Relaxed structures from a DFT study of AlMe2Cl adsorbed on Si(111), with one OH on each top Si atom

They can include metastable forms and reference structures, such as a clean host or a free molecule. Learned potentials proposed many of the starting structures, and made any amorphous part.

A slab (AlC2ClH24O9Si54), relaxed in r2SCAN+rVV10 with the first 27 atoms held:
91
Lattice="11.531 0 0 -5.7655 9.9862 0 0 0 32" pbc="T T F"
H 1.922 1.11 5
H 5.765 1.11 5
H 9.609 1.11 5
H 0 4.439 5
H 3.844 4.439 5
H 7.687 4.439 5
H -1.922 7.768 5
H 1.922 7.768 5
H 5.765 7.768 5
Si 1.922 1.11 6.495
Si 5.766 1.11 6.495
Si 9.609 1.11 6.495
Si 0 4.438 6.495
Si 3.844 4.438 6.495
Si 7.687 4.438 6.495
Si -1.922 7.767 6.495
Si 1.922 7.767 6.495
Si 5.766 7.767 6.495
Si 0 0 7.28
Si 3.844 0 7.28
Si 7.687 0 7.28
Si -1.922 3.329 7.28
Si 1.922 3.329 7.28
Si 5.766 3.329 7.28
Si -3.844 6.657 7.28
Si 0 6.657 7.28
Si 3.844 6.657 7.28
Si 0.007 0.002 9.63
Si 3.825 0.02 9.647
Si 7.688 0.01 9.618
Si 1.933 3.331 9.647
Si 5.761 3.304 9.631
Si 9.606 3.319 9.632
Si 0.007 6.649 9.617
Si -3.832 6.667 9.612
Si 3.837 6.66 9.626
Si 5.778 5.538 10.333
Si -0.006 8.876 10.348
Si 0.006 2.221 10.418
Si 7.684 2.215 10.444
Si -1.919 5.546 10.385
Si 1.923 5.55 10.443
Si -3.85 8.869 10.445
Si 3.843 8.884 10.393
Si 3.844 2.234 10.511
Si -1.92 5.538 12.723
Si 5.82 5.518 12.651
Si -0.015 8.845 12.666
Si 3.827 8.873 12.736
Si 0.009 2.203 12.771
Si 7.682 2.193 12.812
Si 1.902 5.552 12.816
Si -3.849 8.838 12.814
Si 3.851 2.214 12.928
Si -0.036 4.415 13.549
Si 7.72 4.431 13.544
Si 3.895 4.517 13.515
Si -1.892 7.736 13.536
Si 5.716 7.7 13.482
Si 1.895 7.791 13.534
Si 5.784 1.007 13.575
Si 1.895 1.059 13.602
Si 9.624 1.086 13.553
O 5.489 7.34 15.118
O 5.821 0.6 15.191
O 1.809 0.814 15.238
O 9.655 0.947 15.213
O -0.155 4.309 15.206
O 7.876 4.572 15.178
O 4.129 4.946 15.198
H 4.563 5.843 15.246
O -1.744 7.64 15.187
O 1.86 7.815 15.195
H -1.53 8.47 15.63
H 1.554 8.649 15.575
H 9.816 1.762 15.701
H -0.537 5.075 15.651
H 5.271 8.064 15.717
H 5.809 1.331 15.837
H 1.787 1.578 15.829
H 7.228 4.149 15.767
H 1.717 3.362 16.423
Al 4.029 4.35 16.991
Cl 5.86 3.075 17.093
C 2.448 3.226 17.227
H 2.717 2.171 17.335
H 3.6 6.774 17.686
H 5.329 6.415 17.797
C 4.329 6.007 17.97
H 1.921 3.505 18.145
H 4.231 5.861 19.049

A slab (AlC2ClH24O9Si54), relaxed in r2SCAN+rVV10 with the first 27 atoms held:
91
Lattice="11.531 0 0 -5.7655 9.9862 0 0 0 32" pbc="T T F"
H 1.922 1.11 5
H 5.765 1.11 5
H 9.609 1.11 5
H 0 4.439 5
H 3.844 4.439 5
H 7.687 4.439 5
H -1.922 7.768 5
H 1.922 7.768 5
H 5.765 7.768 5
Si 1.922 1.11 6.495
Si 5.766 1.11 6.495
Si 9.609 1.11 6.495
Si 0 4.438 6.495
Si 3.844 4.438 6.495
Si 7.687 4.438 6.495
Si -1.922 7.767 6.495
Si 1.922 7.767 6.495
Si 5.766 7.767 6.495
Si 0 0 7.28
Si 3.844 0 7.28
Si 7.687 0 7.28
Si -1.922 3.329 7.28
Si 1.922 3.329 7.28
Si 5.766 3.329 7.28
Si -3.844 6.657 7.28
Si 0 6.657 7.28
Si 3.844 6.657 7.28
Si 0.004 0.004 9.617
Si 3.855 0.019 9.647
Si 7.691 0.011 9.631
Si 1.925 3.306 9.625
Si 9.594 3.324 9.634
Si 3.857 6.647 9.622
Si -0.01 6.668 9.605
Si 7.678 6.657 9.623
Si 5.765 3.322 9.655
Si 1.91 5.538 10.328
Si -0.009 2.22 10.405
Si -1.922 5.556 10.381
Si -3.837 8.879 10.385
Si 0.015 8.874 10.416
Si 3.849 8.871 10.376
Si 3.842 2.235 10.501
Si 7.683 2.216 10.479
Si 5.771 5.54 10.45
Si 1.871 5.521 12.645
Si -1.918 5.576 12.717
Si -3.827 8.874 12.721
Si 3.859 8.873 12.712
Si -0.024 2.219 12.752
Si 5.79 5.552 12.825
Si 0.027 8.849 12.77
Si 3.825 2.22 12.911
Si 7.674 2.212 12.866
Si -0.031 4.442 13.518
Si 3.792 4.514 13.512
Si 1.978 7.702 13.473
Si -1.913 7.778 13.541
Si 5.777 7.801 13.534
Si 5.756 1.045 13.617
Si 1.861 1.073 13.562
Si 9.614 1.078 13.56
Si 7.753 4.462 13.581
O 2.188 7.355 15.115
O 5.702 0.719 15.244
O 1.709 0.811 15.196
O 9.629 0.995 15.222
O 0.021 4.496 15.177
O 8.066 4.637 15.196
O 3.521 4.912 15.196
O -1.938 7.762 15.202
O 5.678 7.937 15.194
H 3.076 5.802 15.251
H 10.416 0.583 15.598
H -0.832 4.625 15.61
H -1.582 8.557 15.616
H 6.515 7.895 15.67
H 2.466 8.075 15.693
H 5.712 1.483 15.847
H 1.782 1.56 15.802
H 7.402 4.305 15.823
H 1.522 3.104 16.881
Cl 5.761 3.404 16.877
Al 3.759 4.356 16.992
H 2.85 1.951 17.27
C 2.461 2.962 17.431
H 4.443 6.793 17.436
C 3.788 6.066 17.925
H 2.785 6.505 17.974
H 2.194 3.012 18.491
H 4.133 5.963 18.957

A slab (AlC2ClH24O9Si54), relaxed in r2SCAN+rVV10 with the first 27 atoms held:
91
Lattice="11.531 0 0 -5.7655 9.9862 0 0 0 32" pbc="T T F"
H 1.922 1.11 5
H 5.765 1.11 5
H 9.609 1.11 5
H 0 4.439 5
H 3.844 4.439 5
H 7.687 4.439 5
H -1.922 7.768 5
H 1.922 7.768 5
H 5.765 7.768 5
Si 1.922 1.11 6.495
Si 5.766 1.11 6.495
Si 9.609 1.11 6.495
Si 0 4.438 6.495
Si 3.844 4.438 6.495
Si 7.687 4.438 6.495
Si -1.922 7.767 6.495
Si 1.922 7.767 6.495
Si 5.766 7.767 6.495
Si 0 0 7.28
Si 3.844 0 7.28
Si 7.687 0 7.28
Si -1.922 3.329 7.28
Si 1.922 3.329 7.28
Si 5.766 3.329 7.28
Si -3.844 6.657 7.28
Si 0 6.657 7.28
Si 3.844 6.657 7.28
Si 0.001 0.011 9.63
Si 3.836 0.003 9.613
Si 7.687 0.011 9.614
Si 1.922 3.326 9.639
Si 9.605 3.312 9.63
Si 0.023 6.641 9.607
Si 3.853 6.633 9.649
Si 7.655 6.673 9.63
Si 5.779 3.346 9.651
Si -1.933 5.559 10.305
Si -0.002 8.865 10.328
Si 0.001 2.224 10.447
Si 3.858 2.218 10.4
Si -3.844 8.891 10.425
Si 3.837 8.869 10.361
Si 7.685 2.214 10.461
Si 1.926 5.535 10.462
Si 5.775 5.55 10.531
Si -1.915 5.577 12.612
Si 0.001 8.828 12.641
Si 3.878 2.194 12.743
Si 3.809 8.862 12.685
Si -0.002 2.209 12.817
Si 7.686 2.185 12.845
Si 1.935 5.52 12.844
Si -3.841 8.894 12.783
Si 5.777 5.576 12.962
Si 5.757 0.995 13.526
Si 7.785 4.441 13.521
Si -0.069 4.457 13.51
Si -1.907 7.754 13.485
Si 1.898 7.765 13.522
Si 9.617 1.048 13.567
Si 1.96 1.127 13.569
Si 3.852 4.363 13.624
Si 5.727 7.874 13.576
O 5.715 0.566 15.137
O -1.8 7.588 15.139
O 9.569 0.919 15.223
O 2.05 1.092 15.227
O -0.44 4.508 15.163
O 8.265 4.478 15.203
O 1.802 7.785 15.181
O 5.537 8.265 15.176
O 3.755 4.075 15.258
H -2.275 4.511 15.268
H 10.15 0.23 15.576
H 2.385 1.898 15.637
H -0.198 5.326 15.617
H -1.647 8.41 15.62
H 1.522 8.629 15.557
H 5.908 1.232 15.815
H 5.844 7.632 15.846
H 4.228 4.678 15.856
H 7.445 1.853 16.746
H 5.809 2.63 16.811
Cl 5.892 5.791 16.943
Al 7.61 4.394 16.982
C 6.826 2.62 17.224
H -2.076 6.051 17.609
H -1.544 4.397 17.937
C -2.401 5.077 17.988
H 6.725 2.343 18.277
H -2.637 5.208 19.047

A slab (AlC2ClH24O9Si54), relaxed in r2SCAN+rVV10 with the first 27 atoms held:
91
Lattice="11.531 0 0 -5.7655 9.9862 0 0 0 32" pbc="T T F"
H 1.922 1.11 5
H 5.765 1.11 5
H 9.609 1.11 5
H 0 4.439 5
H 3.844 4.439 5
H 7.687 4.439 5
H -1.922 7.768 5
H 1.922 7.768 5
H 5.765 7.768 5
Si 1.922 1.11 6.495
Si 5.766 1.11 6.495
Si 9.609 1.11 6.495
Si 0 4.438 6.495
Si 3.844 4.438 6.495
Si 7.687 4.438 6.495
Si -1.922 7.767 6.495
Si 1.922 7.767 6.495
Si 5.766 7.767 6.495
Si 0 0 7.28
Si 3.844 0 7.28
Si 7.687 0 7.28
Si -1.922 3.329 7.28
Si 1.922 3.329 7.28
Si 5.766 3.329 7.28
Si -3.844 6.657 7.28
Si 0 6.657 7.28
Si 3.844 6.657 7.28
Si 0.013 0.002 9.645
Si -1.917 3.32 9.616
Si 1.92 3.331 9.625
Si 5.771 3.331 9.617
Si -0.002 6.662 9.624
Si 3.846 6.66 9.631
Si 7.678 6.671 9.638
Si -1.926 9.975 9.636
Si 1.916 9.981 9.624
Si 0.003 2.224 10.43
Si 3.85 2.218 10.379
Si 7.69 2.216 10.387
Si -1.93 5.54 10.369
Si 5.764 5.541 10.423
Si 1.92 5.551 10.402
Si 0 8.876 10.431
Si 3.845 8.884 10.409
Si -3.84 8.88 10.492
Si 3.875 2.203 12.714
Si 7.693 2.196 12.726
Si -1.937 5.518 12.698
Si 1.905 5.534 12.749
Si 0.004 2.22 12.792
Si 5.763 5.504 12.788
Si -0.003 8.857 12.791
Si 3.822 8.883 12.765
Si -3.793 8.881 12.896
Si 5.785 1.094 13.54
Si -0.03 4.448 13.54
Si 3.807 4.399 13.528
Si 7.706 4.393 13.536
Si 5.753 7.75 13.456
Si 9.609 1.107 13.557
Si 1.956 1.162 13.566
Si -1.877 7.67 13.596
Si 1.922 7.734 13.553
O 5.806 1.044 15.2
O 9.552 1.014 15.214
O 2.047 1.298 15.235
O 3.71 4.194 15.188
O 7.735 4.186 15.189
O -0.097 4.455 15.201
O -1.78 7.377 15.206
O 1.946 7.573 15.209
H 2.365 2.158 15.544
H 5.98 1.879 15.647
H -0.355 5.304 15.584
Cl 5.463 7.602 15.6
H 9.533 1.856 15.682
H 3.489 4.984 15.694
H 1.905 8.388 15.722
H 7.85 4.962 15.751
H -2.24 8.049 15.812
H -3.283 9.849 16.271
O -3.164 8.957 16.634
H -2.988 6.028 17.382
Al -4.417 8.147 17.516
H 6.859 5.578 17.739
H 11.251 0.085 17.896
C 7.644 6.313 17.942
C 5.818 9.219 18.495
H 4.926 8.649 18.771
H 7.899 6.2 19
H -5.29 9.617 19.422

A slab (H18O9Si54), relaxed in r2SCAN+rVV10 with the first 27 atoms held:
81
Lattice="11.531 0 0 -5.7655 9.9862 0 0 0 28" pbc="T T F"
H 1.922 1.11 5
H 5.765 1.11 5
H 9.609 1.11 5
H 0 4.439 5
H 3.844 4.439 5
H 7.687 4.439 5
H -1.922 7.768 5
H 1.922 7.768 5
H 5.765 7.768 5
Si 1.922 1.11 6.495
Si 5.766 1.11 6.495
Si 9.609 1.11 6.495
Si 0 4.438 6.495
Si 3.844 4.438 6.495
Si 7.687 4.438 6.495
Si -1.922 7.767 6.495
Si 1.922 7.767 6.495
Si 5.766 7.767 6.495
Si 0 0 7.28
Si 3.844 0 7.28
Si 7.687 0 7.28
Si -1.922 3.329 7.28
Si 1.922 3.329 7.28
Si 5.766 3.329 7.28
Si -3.844 6.657 7.28
Si 0 6.657 7.28
Si 3.844 6.657 7.28
Si 0.001 0 9.628
Si 3.844 0.001 9.628
Si 7.688 0.001 9.628
Si -1.922 3.33 9.628
Si 1.923 3.33 9.628
Si 5.766 3.329 9.628
Si -3.843 6.658 9.628
Si 0.001 6.658 9.628
Si 3.844 6.658 9.628
Si 0.001 2.22 10.411
Si 3.844 2.22 10.414
Si 7.688 2.219 10.415
Si -1.921 5.548 10.414
Si 1.923 5.548 10.414
Si 5.766 5.548 10.411
Si -3.843 8.877 10.414
Si 0.001 8.877 10.412
Si 3.845 8.877 10.414
Si 0 2.191 12.764
Si 3.844 2.191 12.768
Si 7.688 2.192 12.769
Si -1.921 5.52 12.768
Si 1.923 5.52 12.768
Si 5.766 5.52 12.763
Si -3.842 8.849 12.768
Si 0.001 8.849 12.764
Si 3.845 8.849 12.768
Si 1.921 1.076 13.543
Si 5.766 1.074 13.543
Si 9.611 1.075 13.543
Si 0.001 4.402 13.543
Si 3.846 4.404 13.543
Si 7.687 4.405 13.543
Si -1.919 7.733 13.543
Si 1.923 7.733 13.543
Si 5.768 7.731 13.542
O 1.917 0.962 15.21
O 5.763 0.952 15.209
O 9.615 0.962 15.21
O 0.001 4.28 15.209
O 3.852 4.29 15.21
O 7.682 4.292 15.21
O -1.914 7.62 15.21
O 1.919 7.619 15.21
O 5.77 7.609 15.209
H 1.908 1.804 15.678
H 5.763 1.792 15.681
H 9.628 1.804 15.678
H 0.006 5.12 15.681
H 3.869 5.132 15.678
H 7.675 5.135 15.677
H 5.782 8.448 15.681
H -1.892 8.463 15.677
H 1.92 8.461 15.678
